Relaxed structures: Ta(110) on LaScO3(100) (orthorhombic perovskite structure)

The metal film is strained to fit the substrate, and the learned potential PET-MAD placed it. DFT then relaxed the substrate's upper half and the film's two nearest planes, with the rest of the film rigid.

The substrate's slab alone (8 La, 24 O and 8 Sc atoms), relaxed in r2SCAN+rVV10:
40
Lattice="0 5.6646 0 -8.0714 0 0 0 0 30.5294" pbc="T T F"
O -7.952 0.891 5.5
O -4.155 0.891 5.501
O -6.054 3.338 6.114
La -2.018 0.109 6.211
Sc -7.97 2.668 6.434
Sc -4.138 2.668 6.433
O -2.018 2.457 6.499
La -6.055 5.635 6.536
O -3.653 4.466 7.526
O -0.382 4.466 7.526
O -7.659 1.718 8.153
O -4.447 1.719 8.154
La -2.019 2.933 8.971
O -6.054 5.099 9.076
Sc -8.049 5.636 9.234
Sc -4.059 5.636 9.233
O -2.018 0.529 9.326
La -6.054 2.774 9.602
O -3.618 3.99 10.446
O -0.418 3.99 10.446
O -7.654 1.158 10.974
O -4.453 1.158 10.974
La -2.019 5.606 11.819
O -6.054 3.361 12.096
Sc -4.013 2.803 12.186
Sc -0.024 2.803 12.186
O -2.019 2.267 12.344
La -6.053 0.102 12.449
O -0.414 4.549 13.267
O -3.626 4.551 13.266
O -7.69 1.632 13.892
O -4.419 1.633 13.892
La -2.018 2.802 14.883
O -6.054 5.29 14.921
Sc -3.935 5.5 14.987
Sc -0.102 5.5 14.986
La -6.054 2.941 15.206
O -2.018 0.505 15.306
O -3.917 3.723 15.918
O -0.119 3.723 15.919

The strained film alone (24 Ta atoms), relaxed in r2SCAN+rVV10:
24
Lattice="0 5.6646 0 -8.0714 0 0 0 0 30.5294" pbc="T T F"
Ta -0.073 0.356 18.256
Ta -5.453 1.3 18.256
Ta -2.763 2.244 18.256
Ta -0.073 3.189 18.256
Ta -5.453 4.133 18.256
Ta -2.763 5.077 18.256
Ta -4.109 0.356 20.503
Ta -1.419 1.3 20.503
Ta -6.799 2.244 20.503
Ta -4.109 3.189 20.503
Ta -1.419 4.133 20.503
Ta -6.799 5.077 20.503
Ta -0.073 0.357 22.816
Ta -5.453 1.301 22.816
Ta -2.763 2.245 22.816
Ta -0.073 3.189 22.816
Ta -5.453 4.133 22.816
Ta -2.763 5.077 22.816
Ta -4.108 0.357 25.146
Ta -1.418 1.301 25.146
Ta -6.799 2.245 25.146
Ta -4.108 3.189 25.146
Ta -1.418 4.133 25.146
Ta -6.799 5.077 25.146
